Relaxed structures: Cmc21 WP2(010) on Fm-3m Al(100)

8 cells of WP2(010) on 16 of Al(100), with [20-1] along [010]; the film is strained by +1.8% and −1.4% in the plane and +0.0% along its normal. The learned potential PET-MAD placed the film on the substrate, for up to three pairs of terminations. DFT then relaxed up to 6 Å on each side of the interface, with the rest of the substrate held and the rest of the film rigid, and the same atoms of each slab alone.

The interface (96 Al, 96 P and 48 W atoms), relaxed in r2SCAN+rVV10:
240
Lattice="-5.6254 5.6254 0 -14.0635 -8.4381 0 0 0 40.96" pbc="T T F"
Al -12.659 -7.035 6.736
Al -15.472 -4.223 6.736
Al -12.659 -4.223 6.736
Al -9.847 -4.223 6.736
Al -15.472 -1.41 6.736
Al -12.659 -1.41 6.736
Al -9.847 -1.41 6.736
Al -7.034 -1.41 6.736
Al -4.221 -1.41 6.736
Al -12.659 1.403 6.736
Al -9.847 1.403 6.736
Al -7.034 1.403 6.736
Al -4.221 1.403 6.736
Al -1.409 1.403 6.736
Al -7.034 4.216 6.736
Al -4.221 4.216 6.736
Al -14.066 -5.627 8.765
Al -11.253 -5.627 8.765
Al -16.879 -2.814 8.765
Al -14.066 -2.814 8.765
Al -11.253 -2.814 8.765
Al -8.441 -2.814 8.765
Al -5.628 -2.814 8.765
Al -14.066 -0.002 8.765
Al -11.253 -0.002 8.765
Al -8.441 -0.002 8.765
Al -5.628 -0.002 8.765
Al -2.815 -0.002 8.765
Al -0.003 -0.002 8.765
Al -8.441 2.811 8.765
Al -5.628 2.811 8.765
Al -2.815 2.811 8.765
Al -12.657 -7.032 10.779
Al -15.47 -4.219 10.779
Al -12.657 -4.219 10.779
Al -9.845 -4.219 10.779
Al -7.032 -4.219 10.779
Al -15.47 -1.407 10.779
Al -12.657 -1.407 10.779
Al -9.845 -1.407 10.779
Al -7.032 -1.407 10.779
Al -4.219 -1.407 10.779
Al -9.845 1.406 10.779
Al -7.032 1.406 10.779
Al -4.219 1.406 10.779
Al -1.407 1.406 10.779
Al -7.032 4.219 10.779
Al -4.219 4.219 10.779
Al -5.628 0.008 12.741
Al -8.426 2.795 12.744
Al -14.023 -8.397 12.78
Al -16.852 -5.624 12.829
Al -5.624 -2.853 12.766
Al -16.857 -2.776 12.818
Al -14.076 -2.811 12.845
Al -8.481 -2.834 12.797
Al -14.133 -0.033 12.836
Al -11.302 -0.041 12.818
Al -8.492 -0.01 12.785
Al -2.774 0.034 12.761
Al -5.604 2.798 12.763
Al -14.072 -5.61 12.89
Al -11.307 -5.632 12.882
Al -11.271 -2.817 12.861
Al -7.047 -1.384 14.632
Al -4.187 -1.391 14.601
Al -7 4.224 14.639
Al -4.227 4.226 14.691
Al -7.086 -4.252 14.764
Al -9.878 1.35 14.845
Al -4.2 1.301 14.812
Al -7.069 1.358 14.771
Al -15.371 -7.102 14.91
Al -15.539 -4.188 14.905
Al -9.908 -4.245 14.918
Al -15.533 -1.376 14.914
Al -12.748 -1.417 14.874
Al -9.886 -1.365 14.862
Al -12.631 -7.047 15.008
Al -12.727 -4.233 14.98
Al -5.58 -2.575 16.533
Al -8.319 -2.736 16.585
Al -5.576 2.809 16.606
Al -8.411 2.937 16.564
Al -2.816 2.61 16.699
Al -11.257 -2.753 16.775
Al -11.465 0.124 16.85
Al -14.305 -2.848 16.897
Al -6.697 -0.108 17.03
Al -14.14 0.049 17.047
Al -14.146 -5.563 17.06
Al -11.311 -5.561 17.111
Al -17.755 -3.308 17.114
Al -1.181 -0.452 17.161
Al -4.036 -0.34 17.163
Al -9.158 -0.442 17.685
P -13.507 -7.48 18.593
P -6.383 -3.31 18.631
P -9.552 -2.963 18.635
P -15.945 -2.219 18.561
P -12.692 -2.567 18.668
P -2.56 1.296 18.681
P -5.668 1.646 18.68
P -8.831 2.028 18.69
W -8.141 -4.534 19.838
W -11.291 -4.199 19.844
W -14.453 -3.821 19.824
W -10.567 0.753 19.847
W -17.637 -3.437 19.873
W -1.111 -0.26 19.91
W -4.265 0.074 19.916
W -7.427 0.407 19.859
P -13.127 -5.861 20.011
P -16.303 -5.471 20.027
P -6.087 -1.643 20.009
P -12.426 -0.926 20.021
P -15.582 -0.611 19.984
P -5.407 3.329 20.029
P -8.555 3.678 20.039
P -9.267 -1.315 20.07
P -9.629 -3.773 21.625
P -12.798 -3.416 21.616
P -15.944 -3.045 21.623
P -8.925 1.176 21.639
P -12.095 1.516 21.626
P -19.115 -2.668 21.663
P -2.604 0.5 21.678
P -5.77 0.84 21.662
W -14.108 -1.34 21.845
W -11.643 -6.607 21.85
W -14.815 -6.238 21.863
W -4.62 -2.391 21.862
W -7.772 -2.044 21.858
W -10.945 -1.695 21.857
W -3.922 2.557 21.87
W -7.081 2.896 21.87
P -9.877 -5.326 23.083
P -13.042 -4.962 23.084
P -16.213 -4.598 23.086
P -2.86 -1.092 23.096
P -6.019 -0.745 23.088
P -9.181 -0.398 23.085
P -12.345 -0.046 23.081
P -5.321 4.191 23.094
P -14.977 -7.23 24.175
P -7.946 -3.01 24.175
P -11.11 -2.659 24.175
P -14.274 -2.307 24.175
P -17.438 -1.956 24.175
P -4.078 1.56 24.175
P -7.242 1.912 24.175
P -10.407 2.263 24.175
W -9.718 -4.318 25.372
W -12.882 -3.967 25.372
W -16.047 -3.615 25.372
W -19.211 -3.263 25.372
W -2.686 -0.099 25.372
W -5.851 0.253 25.372
W -9.015 0.604 25.372
W -12.179 0.956 25.372
P -11.56 -6.025 25.639
P -14.724 -5.674 25.639
P -4.528 -1.806 25.639
P -7.692 -1.455 25.639
P -10.857 -1.103 25.639
P -14.021 -0.752 25.639
P -3.825 3.116 25.639
P -6.989 3.467 25.639
P -8.046 -3.916 27.186
P -11.21 -3.564 27.186
P -14.374 -3.212 27.186
P -17.538 -2.861 27.186
P -1.014 0.303 27.186
P -4.178 0.655 27.186
P -7.342 1.006 27.186
P -10.507 1.358 27.186
W -13.234 -6.428 27.453
W -16.398 -6.076 27.453
W -6.202 -2.209 27.453
W -9.367 -1.857 27.453
W -12.531 -1.505 27.453
W -15.695 -1.154 27.453
W -5.499 2.714 27.453
W -8.664 3.065 27.453
P -11.462 -5.12 28.65
P -14.626 -4.768 28.65
P -17.791 -4.417 28.65
P -4.43 -0.901 28.65
P -7.595 -0.549 28.65
P -10.759 -0.198 28.65
P -13.923 0.154 28.65
P -6.891 4.373 28.65
P -13.396 -7.441 29.742
P -6.364 -3.222 29.742
P -9.529 -2.871 29.742
P -12.693 -2.519 29.742
P -15.857 -2.167 29.742
P -2.497 1.348 29.742
P -5.661 1.7 29.742
P -8.825 2.052 29.742
W -8.13 -4.492 30.978
W -11.295 -4.14 30.978
W -14.459 -3.788 30.978
W -17.623 -3.437 30.978
W -1.099 -0.273 30.978
W -4.263 0.079 30.978
W -7.427 0.431 30.978
W -10.592 0.782 30.978
P -13.133 -5.836 31.14
P -16.297 -5.485 31.14
P -6.101 -1.617 31.14
P -9.266 -1.266 31.14
P -12.43 -0.914 31.14
P -15.594 -0.563 31.14
P -5.398 3.305 31.14
P -8.563 3.656 31.14
W -11.638 -6.587 32.871
W -14.802 -6.235 32.871
P -9.61 -3.761 32.912
P -12.774 -3.409 32.912
P -15.938 -3.057 32.912
P -19.103 -2.706 32.912
W -4.606 -2.368 32.871
W -7.77 -2.016 32.871
W -10.935 -1.665 32.871
W -14.099 -1.313 32.871
P -2.578 0.458 32.912
P -5.742 0.81 32.912
P -8.907 1.162 32.912
P -12.071 1.513 32.912
W -3.903 2.554 32.871
W -7.067 2.906 32.871
P -9.895 -5.488 34.279
P -13.059 -5.137 34.279
P -16.224 -4.785 34.279
P -2.863 -1.269 34.279
P -6.028 -0.918 34.279
P -9.192 -0.566 34.279
P -12.356 -0.214 34.279
P -5.325 4.005 34.279

The strained slab of Cmc21 WP2(010) alone (96 P and 48 W atoms), relaxed in r2SCAN+rVV10:
144
Lattice="-5.6254 5.6254 0 -14.0635 -8.4381 0 0 0 28.8" pbc="T T F"
P -13.45 -7.558 6.535
P -6.419 -3.339 6.535
P -9.583 -2.988 6.535
P -12.747 -2.636 6.535
P -15.911 -2.285 6.535
P -2.551 1.231 6.535
P -5.715 1.583 6.535
P -8.88 1.934 6.535
W -8.157 -4.488 7.888
W -11.321 -4.136 7.888
W -14.485 -3.785 7.888
W -17.649 -3.433 7.888
W -1.125 -0.269 7.888
W -4.289 0.083 7.888
W -7.453 0.434 7.888
W -10.618 0.786 7.888
P -13.171 -5.898 7.986
P -16.336 -5.546 7.986
P -6.14 -1.679 7.986
P -9.304 -1.327 7.986
P -12.468 -0.976 7.986
P -15.633 -0.624 7.986
P -5.436 3.243 7.986
P -8.601 3.595 7.986
P -9.66 -3.781 9.649
P -12.824 -3.429 9.649
P -15.988 -3.078 9.649
P -19.153 -2.726 9.649
P -2.628 0.438 9.649
P -5.792 0.79 9.649
P -8.957 1.141 9.649
P -12.121 1.493 9.649
W -11.683 -6.638 9.839
W -14.848 -6.287 9.839
W -4.652 -2.419 9.839
W -7.816 -2.068 9.839
W -10.98 -1.716 9.839
W -14.145 -1.365 9.839
W -3.948 2.503 9.839
W -7.113 2.854 9.839
P -9.917 -5.349 11.078
P -13.081 -4.998 11.078
P -16.246 -4.646 11.078
P -2.885 -1.13 11.078
P -6.05 -0.779 11.078
P -9.214 -0.427 11.078
P -12.378 -0.076 11.078
P -5.346 4.143 11.078
P -15.01 -7.251 12.163
P -7.978 -3.031 12.163
P -11.143 -2.68 12.163
P -14.307 -2.328 12.163
P -17.471 -1.977 12.163
P -4.111 1.539 12.163
P -7.275 1.891 12.163
P -10.439 2.242 12.163
W -9.751 -4.339 13.361
W -12.915 -3.987 13.361
W -16.079 -3.636 13.361
W -2.719 -0.12 13.361
W -5.883 0.232 13.361
W -9.047 0.583 13.361
W -12.212 0.935 13.361
W -5.18 5.154 13.361
P -11.592 -6.046 13.627
P -14.757 -5.695 13.627
P -4.561 -1.827 13.627
P -7.725 -1.476 13.627
P -10.889 -1.124 13.627
P -14.054 -0.772 13.627
P -3.858 3.095 13.627
P -7.022 3.447 13.627
P -8.078 -3.937 15.175
P -11.243 -3.585 15.175
P -14.407 -3.233 15.175
P -17.571 -2.882 15.175
P -1.047 0.282 15.175
P -4.211 0.634 15.175
P -7.375 0.986 15.175
P -10.539 1.337 15.175
W -13.267 -6.448 15.442
W -6.235 -2.229 15.442
W -9.399 -1.878 15.442
W -12.564 -1.526 15.442
W -15.728 -1.175 15.442
W -2.368 2.341 15.442
W -5.532 2.693 15.442
W -8.696 3.044 15.442
P -11.495 -5.141 16.639
P -14.659 -4.789 16.639
P -17.823 -4.438 16.639
P -4.463 -0.922 16.639
P -7.627 -0.57 16.639
P -10.792 -0.219 16.639
P -13.956 0.133 16.639
P -6.924 4.352 16.639
P -13.429 -7.462 17.731
P -6.397 -3.243 17.731
P -9.561 -2.892 17.731
P -12.726 -2.54 17.731
P -15.89 -2.188 17.731
P -2.53 1.327 17.731
P -5.694 1.679 17.731
P -8.858 2.031 17.731
W -8.163 -4.512 18.967
W -11.327 -4.161 18.967
W -14.492 -3.809 18.967
W -17.656 -3.458 18.967
W -1.131 -0.293 18.967
W -4.296 0.058 18.967
W -7.46 0.41 18.967
W -10.624 0.761 18.967
P -13.166 -5.857 19.128
P -16.33 -5.506 19.128
P -6.134 -1.638 19.128
P -9.298 -1.287 19.128
P -12.463 -0.935 19.128
P -15.627 -0.584 19.128
P -5.431 3.284 19.128
P -8.595 3.636 19.128
W -11.671 -6.608 20.86
W -14.835 -6.256 20.86
P -9.643 -3.781 20.901
P -12.807 -3.43 20.901
P -15.971 -3.078 20.901
P -19.135 -2.727 20.901
W -4.639 -2.389 20.86
W -7.803 -2.037 20.86
W -10.967 -1.686 20.86
W -14.132 -1.334 20.86
P -2.611 0.438 20.901
P -5.775 0.789 20.901
P -8.939 1.141 20.901
P -12.104 1.492 20.901
W -3.936 2.533 20.86
W -7.1 2.885 20.86
P -9.928 -5.509 22.267
P -13.092 -5.157 22.267
P -16.256 -4.806 22.267
P -2.896 -1.29 22.267
P -6.06 -0.939 22.267
P -9.225 -0.587 22.267
P -12.389 -0.235 22.267
P -5.357 3.984 22.267
